Relaxed point defects in TiO2 (I41/amd)

Each is one defect in a periodic cell, named by the atoms that it adds and removes. Nearby atoms may have rearranged, and its site needn't be the most stable one. Unless it was free, the lattice is the bulk crystal's, which may come from another functional.

F in place of one O atom (FO95Ti48, charge +1), loosely relaxed in r2SCAN:
144
Lattice="0 -7.5558 9.5834 0 7.5558 9.5834 -11.3336 -7.5558 0" pbc="T T T"
O -3.768 -2.83 0.793
Ti -7.552 -4.726 1.196
O -5.667 -4.717 1.602
O -1.881 -0.922 1.604
O -7.558 -4.719 3.184
O -3.778 -4.722 3.184
O 0.001 -0.971 3.195
O -3.774 -0.947 3.183
Ti -9.437 -8.494 3.599
Ti -9.438 -4.721 3.597
Ti -5.666 -4.72 3.591
Ti -5.667 -0.945 3.591
Ti -1.895 -0.945 3.598
O -9.449 -6.608 4.002
O -5.67 -6.61 3.998
O -5.665 -2.833 4.002
O -1.893 -2.838 4.001
O -1.882 0.942 4.002
O -9.444 -8.497 5.584
O -9.445 -4.718 5.584
O -5.67 -4.721 5.58
O -1.893 -4.726 5.582
O -5.665 -0.945 5.58
O -1.89 -0.948 5.584
O -1.89 2.832 5.584
Ti -9.436 -10.385 5.987
Ti -9.442 -6.606 5.988
Ti -5.682 -6.61 5.982
Ti -9.435 -2.829 5.986
Ti -5.667 -2.833 5.99
Ti -1.898 -2.837 5.986
Ti -5.652 0.944 5.982
Ti -1.891 0.94 5.988
O -7.56 -6.61 6.397
O -3.789 -6.611 6.394
O -7.556 -2.833 6.4
O -3.777 -2.833 6.4
O 0 -2.843 6.404
O -3.774 0.945 6.397
O 0 0.946 6.394
O 0 4.735 6.404
O -9.447 -10.409 7.98
O -9.447 -6.611 7.976
O -5.673 -6.611 7.976
O -1.896 -6.611 7.976
O -1.886 -2.854 7.98
O -9.447 -2.813 7.98
O -5.667 -2.833 7.98
O -5.661 0.945 7.976
O -1.886 0.944 7.976
O -1.886 4.741 7.98
Ti -7.551 -10.393 8.389
Ti -7.558 -6.614 8.389
Ti -3.795 -6.609 8.388
Ti -7.551 -2.835 8.389
Ti -3.783 -2.831 8.389
Ti 0 -2.835 8.359
Ti -7.539 0.942 8.388
Ti -3.776 0.948 8.389
Ti 0 0.945 8.364
Ti 0 4.725 8.359
O -7.561 -8.504 8.792
O -3.784 -8.497 8.792
O -7.561 -4.723 8.792
O -3.784 -4.721 8.792
O 0 -0.954 8.79
O -7.549 -0.945 8.792
O -3.772 -0.944 8.792
O -3.772 2.837 8.792
O 0.001 2.843 8.79
O -0.001 -4.762 8.852
O 0 6.652 8.852
O -11.331 -10.369 10.391
O -7.567 -10.392 10.376
O -7.554 -6.613 10.372
O -3.786 -6.609 10.373
O -7.565 -2.834 10.376
O -3.769 -2.832 10.376
O -7.548 0.943 10.373
O -3.78 0.947 10.373
O 0 0.945 10.366
O -0.001 4.703 10.39
F -11.332 -14.167 10.469
Ti -7.553 -8.502 10.779
Ti -3.781 -8.496 10.779
Ti -7.552 -4.726 10.778
Ti -3.782 -4.72 10.778
Ti -0.001 -4.588 10.814
Ti -7.551 -0.946 10.779
Ti -3.78 -0.941 10.779
Ti 0 -0.907 10.789
Ti -3.78 2.836 10.779
Ti 0.001 2.797 10.789
Ti 0.001 6.478 10.813
O -9.452 -12.301 11.188
O -9.447 -8.491 11.188
O -5.667 -8.505 11.185
O -9.447 -4.728 11.188
O -5.666 -4.718 11.185
O -1.881 -4.744 11.186
O -9.452 -0.924 11.187
O -5.667 -0.948 11.185
O -1.886 -0.938 11.189
O -1.885 2.827 11.188
O -7.554 -8.5 12.767
O -11.332 -4.732 12.768
O -7.554 -4.723 12.767
O -3.774 -4.72 12.767
O 0 -4.694 12.779
O -7.558 -0.946 12.767
O -3.779 -0.943 12.767
O 0 -0.935 12.768
Ti -9.439 -8.498 13.175
Ti -9.439 -4.717 13.176
Ti -5.667 -4.721 13.176
Ti -1.896 -4.727 13.183
Ti -5.666 -0.945 13.176
Ti -1.893 -0.948 13.176
Ti -1.893 2.832 13.175
O -9.438 -10.383 13.584
O -9.435 -6.608 13.587
O -5.661 -6.611 13.581
O -9.438 -2.833 13.585
O -5.666 -2.833 13.585
O -1.894 -2.833 13.585
O -1.896 0.942 13.587
O -9.442 -8.495 15.166
O -9.442 -4.72 15.166
O -5.665 -4.721 15.163
O -5.67 -0.944 15.163
O -1.893 -0.946 15.166
Ti -9.403 -6.607 15.562
Ti -5.667 -2.833 15.573
Ti -1.898 -2.836 15.571
Ti -1.931 0.941 15.562
O -7.545 -6.61 15.977
O -7.556 -2.832 15.983
O -3.778 -2.833 15.983
O 0 0.945 15.977
O -9.438 -6.61 17.559
O -5.667 -2.833 17.564
Ti 0 0.945 17.861
Ti -3.783 -2.829 17.972
O -7.548 -4.725 18.376
